Relaxed structures from a DFT study of AlHI adsorbed on Al/Rh-terminated RhAl(110)

They can include metastable forms and reference structures, such as a clean host or a free molecule. Learned potentials proposed many of the starting structures, and made any amorphous part.

A slab (Al33HIRh32), relaxed in rev-vdW-DF2 with the first 32 atoms held:
67
Lattice="10.3569 0 0 -3.4523 9.7646 0 0 0 25" pbc="T T F"
Rh 0.863 1.221 6
Al 3.452 1.221 6
Rh 6.042 1.221 6
Al 8.631 1.221 6
Al 0 3.662 6
Rh 2.589 3.662 6
Al 5.178 3.662 6
Rh 7.768 3.662 6
Rh -0.863 6.103 6
Al 1.726 6.103 6
Rh 4.315 6.103 6
Al 6.905 6.103 6
Al -1.726 8.544 6
Rh 0.863 8.544 6
Al 3.452 8.544 6
Rh 6.042 8.544 6
Al 0 0 8.114
Rh 2.589 0 8.114
Al 5.178 0 8.114
Rh 7.768 0 8.114
Rh -0.863 2.441 8.114
Al 1.726 2.441 8.114
Rh 4.315 2.441 8.114
Al 6.905 2.441 8.114
Al -1.726 4.882 8.114
Rh 0.863 4.882 8.114
Al 3.452 4.882 8.114
Rh 6.042 4.882 8.114
Rh -2.589 7.324 8.114
Al 0 7.324 8.114
Rh 2.589 7.324 8.114
Al 5.179 7.324 8.114
Rh 0.856 1.226 10.182
Al 3.452 1.221 10.241
Rh 6.046 1.217 10.186
Rh 2.553 3.686 10.213
Al 5.182 3.658 10.241
Rh 7.775 3.657 10.183
Rh -0.828 6.077 10.213
Rh 4.306 6.115 10.19
Al 6.905 6.103 10.242
Al -1.731 8.546 10.241
Rh 0.878 8.54 10.191
Rh 6.037 8.547 10.186
Al 3.461 8.556 10.246
Al 8.627 1.215 10.259
Al -0.014 3.643 10.251
Al 1.731 6.111 10.258
Rh 2.577 0.018 12.242
Rh 4.319 2.423 12.241
Rh 6.062 4.877 12.242
Rh 7.749 7.321 12.241
Rh 9.492 2.438 12.263
Rh 2.567 7.292 12.324
Rh 4.3 9.743 12.268
Al 1.742 2.425 12.44
Al 6.895 2.433 12.437
Al 3.529 4.848 12.37
Rh 0.845 4.854 12.432
Al 8.61 4.892 12.44
Al -0.058 7.386 12.37
Al 6.9 9.753 12.437
Al 5.167 7.309 12.483
Al 1.716 9.749 12.484
H 0.613 4.537 14.03
Al 1.784 6.188 14.293
I 1.785 6.194 16.773

A slab (Al33HIRh32), relaxed in rev-vdW-DF2 with the first 32 atoms held:
67
Lattice="10.3569 0 0 -3.4523 9.7646 0 0 0 25" pbc="T T F"
Rh 0.863 1.221 6
Al 3.452 1.221 6
Rh 6.042 1.221 6
Al 8.631 1.221 6
Al 0 3.662 6
Rh 2.589 3.662 6
Al 5.178 3.662 6
Rh 7.768 3.662 6
Rh -0.863 6.103 6
Al 1.726 6.103 6
Rh 4.315 6.103 6
Al 6.905 6.103 6
Al -1.726 8.544 6
Rh 0.863 8.544 6
Al 3.452 8.544 6
Rh 6.042 8.544 6
Al 0 0 8.114
Rh 2.589 0 8.114
Al 5.178 0 8.114
Rh 7.768 0 8.114
Rh -0.863 2.441 8.114
Al 1.726 2.441 8.114
Rh 4.315 2.441 8.114
Al 6.905 2.441 8.114
Al -1.726 4.882 8.114
Rh 0.863 4.882 8.114
Al 3.452 4.882 8.114
Rh 6.042 4.882 8.114
Rh -2.589 7.324 8.114
Al 0 7.324 8.114
Rh 2.589 7.324 8.114
Al 5.179 7.324 8.114
Rh 0.866 1.22 10.186
Rh 6.034 1.225 10.183
Al 8.632 1.217 10.243
Al 0.002 3.662 10.243
Rh 2.596 3.656 10.183
Rh 7.75 3.674 10.201
Rh -0.878 6.118 10.189
Al 1.722 6.103 10.243
Rh 4.333 6.09 10.201
Rh 0.862 8.546 10.186
Al 3.452 8.546 10.243
Rh 6.061 8.535 10.19
Al -1.713 8.563 10.24
Al 3.449 1.216 10.257
Al 5.174 3.655 10.262
Al 6.896 6.091 10.266
Rh 7.76 0.007 12.245
Rh 9.492 2.436 12.244
Rh 0.871 4.878 12.244
Rh 2.584 7.321 12.244
Rh 4.309 2.432 12.261
Rh 6.032 4.872 12.348
Rh 7.766 7.321 12.321
Rh -0.872 9.753 12.265
Al 1.714 2.433 12.438
Al 6.921 2.421 12.404
Al -1.682 4.876 12.398
Al 3.427 4.892 12.405
Al 5.157 7.363 12.397
Al 1.722 9.751 12.438
Al 0 7.31 12.453
Al 6.891 9.761 12.453
Al 7.547 7.022 14.639
I 6.035 4.84 15.145
H -2.441 7.573 16.087

A slab (Al33HIRh32), relaxed in rev-vdW-DF2 with the first 32 atoms held:
67
Lattice="10.3569 0 0 -3.4523 9.7646 0 0 0 25" pbc="T T F"
Rh 0.863 1.221 6
Al 3.452 1.221 6
Rh 6.042 1.221 6
Al 8.631 1.221 6
Al 0 3.662 6
Rh 2.589 3.662 6
Al 5.178 3.662 6
Rh 7.768 3.662 6
Rh -0.863 6.103 6
Al 1.726 6.103 6
Rh 4.315 6.103 6
Al 6.905 6.103 6
Al -1.726 8.544 6
Rh 0.863 8.544 6
Al 3.452 8.544 6
Rh 6.042 8.544 6
Al 0 0 8.114
Rh 2.589 0 8.114
Al 5.178 0 8.114
Rh 7.768 0 8.114
Rh -0.863 2.441 8.114
Al 1.726 2.441 8.114
Rh 4.315 2.441 8.114
Al 6.905 2.441 8.114
Al -1.726 4.882 8.114
Rh 0.863 4.882 8.114
Al 3.452 4.882 8.114
Rh 6.042 4.882 8.114
Rh -2.589 7.324 8.114
Al 0 7.324 8.114
Rh 2.589 7.324 8.114
Al 5.179 7.324 8.114
Rh 0.859 1.224 10.186
Al 3.453 1.22 10.241
Rh 6.048 1.215 10.182
Al -0.009 3.65 10.246
Rh 2.575 3.666 10.191
Al 5.183 3.66 10.242
Rh 7.772 3.659 10.186
Rh -0.854 6.09 10.191
Rh 4.28 6.129 10.212
Al 6.904 6.104 10.241
Al -1.729 8.548 10.241
Rh 0.899 8.52 10.212
Rh 6.034 8.549 10.182
Al 3.466 8.563 10.25
Al 8.635 1.226 10.259
Al 1.721 6.095 10.257
Rh 2.586 0.018 12.241
Rh 4.327 2.423 12.242
Rh 6.061 4.885 12.241
Rh 7.747 7.328 12.242
Rh 7.77 0.003 12.263
Rh -0.847 2.463 12.268
Rh 0.886 4.915 12.324
Al 0.011 0.008 12.437
Al 5.162 0.015 12.44
Al 6.909 2.454 12.437
Al 3.511 4.822 12.371
Al 5.199 7.313 12.441
Al -0.077 7.358 12.37
Rh 2.611 7.352 12.432
Al 1.736 2.458 12.483
Al -1.714 4.897 12.483
H 2.826 7.69 14.026
Al 1.67 6.022 14.292
I 1.665 6.023 16.771
